Relaxed structures from a DFT study of the reaction O-H* + SiH3(NiPr2) → O-SiH2(NiPr2)* + H2 (first ligand exchange) on amorphous SiO2 with 4.1 OH per nm²

They can include metastable forms, forms that only their symmetry keeps from distorting, and reference structures, such as a clean host or a free molecule. Many lattices were held, and may come from another functional. Learned potentials proposed many of the starting structures, and made any amorphous part.

A slab (6 C, 27 H, 1 N, 60 O and 30 Si atoms), relaxed in r2SCAN+rVV10 with the first 34 atoms held:
124
Lattice="12.0481 0 0 -0.1842 12.0409 0 0 0 27.5" pbc="T T F"
H 6.495 8.504 6
H 1.397 2.37 6.221
H 5.891 4.253 6.189
H 11.44 11.547 6.235
O 0.269 11.591 6.618
O 0.771 2.226 6.933
O 8.161 3.645 7.092
H 10.633 4.226 7.212
Si 6.606 3.958 7.436
Si 6.571 8.685 7.449
Si 0.771 0.764 7.654
O 7.192 10.182 7.743
H 2.94 4.14 7.884
Si 9.444 3.98 8.027
O 5.941 2.668 8.148
O 7.549 7.546 8.092
O 5.076 8.57 8.086
O 2.237 0.405 8.21
O 6.488 5.182 8.481
O 9.145 0.083 8.704
O 11.695 0.874 8.784
O 9.067 5.368 8.81
O 3.884 10.753 8.875
O 9.703 2.679 8.951
Si 7.654 6.183 8.968
Si 7.948 10.878 9
Si 3.326 0.06 9.347
Si 10.2 1.178 9.301
Si 4.285 9.267 9.312
O 8.806 9.659 9.647
O 2.968 8.441 9.835
O 6.863 11.426 10.101
O 5.329 9.28 10.562
O 2.308 11.819 10.685
Si 3.015 4.29 9.327
O 3.011 5.886 9.458
O 4.472 1.163 9.66
Si 5.366 2.514 9.67
O 4.383 3.745 9.992
O 1.803 3.578 10.139
O 7.32 6.42 10.536
Si 2.852 7.019 10.566
O 6.527 2.618 10.811
O 10.339 1.086 10.903
Si 9.199 9.473 11.215
O 1.401 6.799 11.258
O 11.717 3.268 11.531
O 10.685 9.996 11.498
O 4.135 7.024 11.575
Si 1.284 3.307 11.652
O 9.004 7.96 11.715
Si 7.105 11.486 11.706
O 9.034 3.177 11.777
Si 10.443 2.357 11.914
Si 4.961 8.398 11.91
Si 7.602 2.432 12.017
Si 7.659 7.082 11.965
Si 2.007 0.281 12.142
O 7.955 0.858 12.057
O 8.178 10.358 12.104
O 1.942 1.918 12.217
O 0.331 11.786 12.378
O 6.406 7.989 12.496
O 1.668 4.58 12.613
Si 1.164 6.131 12.721
O 5.859 11.306 12.722
O 3.963 9.254 12.844
Si 11.419 10.578 12.816
O 7.955 6.041 13.161
O 11.697 6.17 13.308
O 2.768 11.628 13.27
O 10.723 1.832 13.407
O 0.223 9.321 13.371
O 7.116 2.771 13.523
O 1.959 7.174 13.698
O 10.343 11.227 13.867
Si 3.372 10.275 13.954
H 3.577 2.945 14.137
Si 1.173 8.454 14.365
Si 5.959 11.264 14.374
Si 10.308 0.695 14.483
H 8.022 10.39 14.493
H 3.385 4.652 14.563
Si 8.267 6.418 14.723
O 8.766 1.006 14.849
Si 11.234 6.579 14.831
O 9.729 7.139 14.775
O 6.236 0.718 14.937
Si 7.37 1.865 14.879
O 2.288 9.494 14.881
O 7.138 10.249 14.856
O 4.576 10.671 14.938
C 3.477 3.644 14.971
H 1.426 3.062 15.123
H 7.03 8.266 15.162
O 7.131 7.329 15.392
O 0.16 7.752 15.425
H 4.402 3.582 15.55
O 8.399 5.043 15.592
O 11.28 0.746 15.77
C 2.261 3.255 15.815
O 11.293 5.257 15.765
H 2.825 1.165 15.892
H 9.314 4.852 15.851
H 7.516 3.698 16.083
O 7.22 2.771 16.187
H 3.064 6.712 16.218
H 11.303 1.551 16.301
C 2.552 1.968 16.584
N 1.803 4.351 16.706
Si 0.143 4.549 16.978
H 11.506 3.229 17.077
H 1.686 1.639 17.164
H 3.795 4.588 17.208
H 3.394 2.113 17.267
C 2.886 6.51 17.277
C 2.841 5.009 17.537
H 1.942 6.985 17.565
H 3.687 6.979 17.856
H 11.964 5.352 18.193
C 2.707 4.702 19.028
H 2.633 3.625 19.199
H 1.825 5.181 19.459
H 3.582 5.074 19.568

A slab (6 C, 27 H, 1 N, 60 O and 30 Si atoms), relaxed in r2SCAN+rVV10 with the first 34 atoms held:
124
Lattice="12.0481 0 0 -0.1842 12.0409 0 0 0 27.5" pbc="T T F"
H 6.495 8.504 6
H 1.397 2.37 6.221
H 5.891 4.253 6.189
H 11.44 11.547 6.235
O 0.269 11.591 6.618
O 0.771 2.226 6.933
O 8.161 3.645 7.092
H 10.633 4.226 7.212
Si 6.606 3.958 7.436
Si 6.571 8.685 7.449
Si 0.771 0.764 7.654
O 7.192 10.182 7.743
H 2.94 4.14 7.884
Si 9.444 3.98 8.027
O 5.941 2.668 8.148
O 7.549 7.546 8.092
O 5.076 8.57 8.086
O 2.237 0.405 8.21
O 6.488 5.182 8.481
O 9.145 0.083 8.704
O 11.695 0.874 8.784
O 9.067 5.368 8.81
O 3.884 10.753 8.875
O 9.703 2.679 8.951
Si 7.654 6.183 8.968
Si 7.948 10.878 9
Si 3.326 0.06 9.347
Si 10.2 1.178 9.301
Si 4.285 9.267 9.312
O 8.806 9.659 9.647
O 2.968 8.441 9.835
O 6.863 11.426 10.101
O 5.329 9.28 10.562
O 2.308 11.819 10.685
Si 3.021 4.298 9.33
O 3.012 5.895 9.461
O 4.47 1.165 9.66
Si 5.368 2.514 9.672
O 4.39 3.751 9.989
O 1.813 3.599 10.158
O 7.322 6.416 10.537
Si 2.852 7.021 10.577
O 6.526 2.613 10.82
O 10.352 1.093 10.9
Si 9.198 9.472 11.215
O 1.409 6.785 11.288
O 11.728 3.286 11.536
O 10.683 10 11.497
O 4.135 7.03 11.582
Si 1.296 3.315 11.669
O 9.009 7.956 11.708
Si 7.112 11.491 11.705
O 9.042 3.186 11.755
Si 10.451 2.37 11.901
Si 4.967 8.4 11.912
O 7.98 0.858 12.044
Si 7.617 2.431 12.013
Si 7.662 7.081 11.964
Si 2.008 0.285 12.139
O 8.176 10.355 12.105
O 1.948 1.919 12.217
O 0.329 11.797 12.372
O 6.415 7.999 12.487
O 1.682 4.57 12.659
O 5.867 11.335 12.727
Si 1.174 6.123 12.757
Si 11.43 10.579 12.807
O 3.983 9.258 12.857
O 7.944 6.051 13.171
O 0.251 9.324 13.343
O 2.765 11.62 13.26
O 10.721 1.839 13.391
O 11.709 6.146 13.364
O 7.165 2.758 13.532
O 1.964 7.171 13.73
O 10.368 11.222 13.877
Si 3.38 10.282 13.956
Si 1.177 8.464 14.366
Si 5.968 11.285 14.379
Si 10.348 0.699 14.475
H 8.023 10.394 14.493
Si 8.233 6.479 14.728
O 9.687 7.234 14.742
Si 11.178 6.642 14.842
O 8.809 0.977 14.873
Si 7.426 1.864 14.894
H 2.442 2.84 14.851
O 2.295 9.5 14.882
O 7.137 10.252 14.851
O 4.576 10.706 14.939
O 6.279 0.728 14.964
H 7.016 8.348 15.135
H 3.202 1.27 15.171
H 4.136 2.764 15.34
O 7.089 7.405 15.358
O 0.137 7.796 15.419
C 3.152 2.312 15.494
H 0.325 3.168 15.582
O 8.363 5.133 15.635
O 11.355 0.854 15.72
H 11.692 4.63 15.79
O 11.084 5.382 15.869
H 9.276 4.996 15.953
H 7.56 3.726 16.07
O 7.3 2.788 16.189
Si 0.014 2.084 16.563
H 1.999 4.442 16.865
H 1.487 10.993 16.939
C 2.757 2.407 16.962
H 3.084 11.698 17.217
N 1.495 1.694 17.281
H 3.703 4.328 17.309
C 2.725 3.856 17.439
H 3.532 1.889 17.538
H 11.015 2.574 17.486
C 2.135 11.444 17.696
H 11.478 11.889 18.171
C 1.64 0.631 18.293
H 2.448 3.915 18.495
H 2.34 10.695 18.467
C 0.304 0.258 18.918
H 2.279 1.037 19.092
H 11.877 1.115 19.4
H 0.271 11.524 19.672

A slab (6 C, 27 H, 1 N, 60 O and 30 Si atoms), relaxed in r2SCAN+rVV10 with the first 34 atoms held:
124
Lattice="12.0481 0 0 -0.1842 12.0409 0 0 0 27.5" pbc="T T F"
H 6.495 8.504 6
H 1.397 2.37 6.221
H 5.891 4.253 6.189
H 11.44 11.547 6.236
O 0.269 11.59 6.618
O 0.771 2.226 6.933
O 8.161 3.645 7.092
H 10.634 4.226 7.212
Si 6.606 3.958 7.436
Si 6.571 8.685 7.449
Si 0.771 0.764 7.654
O 7.192 10.182 7.744
H 2.94 4.14 7.884
Si 9.444 3.98 8.027
O 5.941 2.668 8.148
O 7.549 7.546 8.092
O 5.076 8.57 8.086
O 2.237 0.405 8.21
O 6.488 5.182 8.481
O 9.145 0.083 8.704
O 11.695 0.874 8.784
O 9.067 5.368 8.81
O 3.884 10.753 8.875
O 9.703 2.679 8.951
Si 7.654 6.183 8.968
Si 7.948 10.878 9
Si 3.326 0.06 9.346
Si 10.2 1.178 9.301
Si 4.285 9.267 9.312
O 8.806 9.659 9.647
O 2.968 8.441 9.835
O 6.863 11.426 10.101
O 5.329 9.28 10.562
O 2.308 11.819 10.685
Si 3.019 4.298 9.328
O 3.018 5.895 9.447
O 4.472 1.163 9.661
Si 5.363 2.515 9.667
O 4.389 3.751 9.992
O 1.813 3.594 10.154
O 7.32 6.423 10.533
Si 2.852 7.016 10.568
O 6.531 2.61 10.807
O 10.341 1.093 10.905
Si 9.201 9.471 11.215
O 1.408 6.778 11.267
O 11.733 3.276 11.534
O 10.678 10.014 11.508
O 4.141 7.02 11.567
Si 1.302 3.315 11.67
O 9.006 7.959 11.712
Si 7.104 11.482 11.702
O 9.04 3.177 11.764
Si 10.456 2.369 11.909
Si 4.965 8.392 11.908
Si 7.612 2.431 12.002
Si 7.663 7.076 11.966
Si 2.009 0.283 12.143
O 7.95 0.852 12.075
O 8.176 10.354 12.107
O 1.957 1.918 12.216
O 0.327 11.803 12.39
O 6.412 7.99 12.495
O 1.691 4.577 12.645
Si 1.169 6.129 12.744
O 5.852 11.288 12.706
Si 11.408 10.598 12.827
O 3.971 9.239 12.854
O 7.954 6.025 13.147
O 11.712 6.161 13.342
O 2.771 11.61 13.258
O 10.725 1.854 13.406
O 0.207 9.347 13.396
O 7.129 2.778 13.513
O 1.963 7.197 13.695
O 10.324 11.258 13.876
Si 3.368 10.265 13.954
H 5.455 4.672 14.173
H 3.705 4.917 14.238
H 4.787 6.311 14.307
H 7.994 10.303 14.342
Si 1.159 8.458 14.374
Si 5.961 11.233 14.353
Si 10.317 0.738 14.489
H 3.734 2.161 14.559
C 4.663 5.274 14.628
Si 8.289 6.372 14.719
O 9.721 7.148 14.749
O 7.162 10.243 14.832
O 6.254 0.694 14.905
O 8.784 1.072 14.904
Si 7.362 1.858 14.85
Si 11.221 6.566 14.872
O 2.279 9.501 14.888
O 4.579 10.661 14.936
H 7.071 8.227 15.184
H 2.227 1.59 15.306
O 7.149 7.286 15.4
O 0.159 7.755 15.433
C 3.242 1.946 15.512
O 8.544 5.016 15.553
H 7.892 4.316 15.746
O 11.311 0.932 15.75
H 2.603 3.941 15.848
O 11.334 5.302 15.864
H 3.79 1.135 16.001
H 10.49 4.847 16.009
O 7.13 2.821 16.124
C 4.705 5.179 16.15
H 11.32 0.266 16.441
C 3.189 3.19 16.39
H 5.712 5.481 16.473
H 2.695 5.953 16.519
H 3.969 7.176 16.503
N 4.519 3.788 16.612
C 3.732 6.153 16.809
Si 5.884 3.024 17.251
H 1.451 2.548 17.511
C 2.466 2.908 17.704
H 5.539 1.688 17.777
H 3.8 6.093 17.898
H 6.557 3.882 18.247
H 2.997 2.143 18.28
H 2.401 3.813 18.313

A slab (6 C, 27 H, 1 N, 60 O and 30 Si atoms), relaxed in r2SCAN+rVV10 with the first 34 atoms held:
124
Lattice="12.0481 0 0 -0.1842 12.0409 0 0 0 27.5" pbc="T T F"
H 6.495 8.504 6
H 1.397 2.37 6.221
H 5.891 4.253 6.189
H 11.44 11.547 6.235
O 0.269 11.591 6.618
O 0.771 2.226 6.933
O 8.161 3.645 7.092
H 10.633 4.226 7.212
Si 6.606 3.958 7.436
Si 6.571 8.685 7.449
Si 0.771 0.764 7.654
O 7.192 10.182 7.743
H 2.94 4.14 7.884
Si 9.444 3.98 8.027
O 5.941 2.668 8.148
O 7.549 7.546 8.092
O 5.076 8.57 8.086
O 2.237 0.405 8.21
O 6.488 5.182 8.481
O 9.145 0.083 8.704
O 11.695 0.874 8.784
O 9.067 5.368 8.81
O 3.884 10.753 8.875
O 9.703 2.679 8.951
Si 7.654 6.183 8.968
Si 7.948 10.878 9
Si 3.326 0.06 9.347
Si 10.2 1.178 9.301
Si 4.285 9.267 9.312
O 8.806 9.659 9.647
O 2.968 8.441 9.835
O 6.863 11.426 10.101
O 5.329 9.28 10.562
O 2.308 11.819 10.685
Si 3.015 4.292 9.327
O 3.014 5.888 9.457
O 4.472 1.163 9.66
Si 5.366 2.514 9.67
O 4.383 3.746 9.991
O 1.803 3.583 10.143
O 7.319 6.42 10.536
Si 2.853 7.019 10.567
O 6.527 2.619 10.812
O 10.341 1.088 10.903
Si 9.198 9.473 11.215
O 1.403 6.796 11.261
O 11.719 3.27 11.536
O 10.685 9.995 11.496
O 4.134 7.025 11.577
Si 1.286 3.309 11.656
O 9.003 7.959 11.714
Si 7.106 11.487 11.706
O 9.036 3.178 11.776
Si 10.444 2.357 11.915
Si 4.961 8.4 11.91
Si 7.604 2.433 12.015
Si 7.657 7.082 11.965
Si 2.007 0.282 12.141
O 7.958 0.858 12.052
O 8.178 10.358 12.104
O 1.944 1.919 12.218
O 0.331 11.788 12.375
O 6.406 7.992 12.496
O 1.672 4.579 12.621
Si 1.166 6.13 12.724
O 5.861 11.311 12.724
O 3.965 9.257 12.846
Si 11.422 10.577 12.812
O 7.949 6.041 13.161
O 11.699 6.169 13.311
O 2.766 11.63 13.271
O 10.722 1.831 13.408
O 0.23 9.321 13.362
O 7.121 2.768 13.524
O 1.961 7.173 13.703
O 10.349 11.223 13.867
Si 3.371 10.278 13.955
H 3.574 2.828 14.247
Si 1.174 8.456 14.363
Si 5.957 11.269 14.377
Si 10.311 0.69 14.482
H 8.021 10.4 14.511
H 3.361 4.556 14.567
Si 8.263 6.425 14.722
O 8.765 0.992 14.843
Si 11.229 6.586 14.829
O 9.725 7.147 14.764
O 6.236 0.722 14.943
Si 7.376 1.863 14.879
O 2.287 9.496 14.882
O 7.133 10.249 14.86
O 4.573 10.677 14.939
C 3.458 3.576 15.036
H 1.406 3.011 15.196
H 7.025 8.274 15.152
O 7.129 7.339 15.389
O 0.155 7.759 15.421
H 4.379 3.558 15.627
O 8.397 5.055 15.597
O 11.281 0.746 15.77
O 11.28 5.27 15.77
C 2.237 3.225 15.887
H 9.313 4.865 15.854
H 2.809 1.139 16.051
H 7.529 3.701 16.076
O 7.244 2.771 16.186
H 3.07 6.68 16.17
H 11.297 1.551 16.301
C 2.514 1.965 16.705
N 1.777 4.352 16.737
Si 0.115 4.556 16.99
H 11.479 3.235 17.075
C 2.876 6.522 17.234
H 1.634 1.654 17.274
H 3.764 4.588 17.257
H 3.336 2.139 17.406
H 1.933 7.016 17.491
C 2.811 5.033 17.555
H 3.674 7.006 17.804
H 11.919 5.357 18.204
C 2.656 4.79 19.055
H 2.566 3.723 19.271
H 1.774 5.297 19.455
H 3.528 5.176 19.59
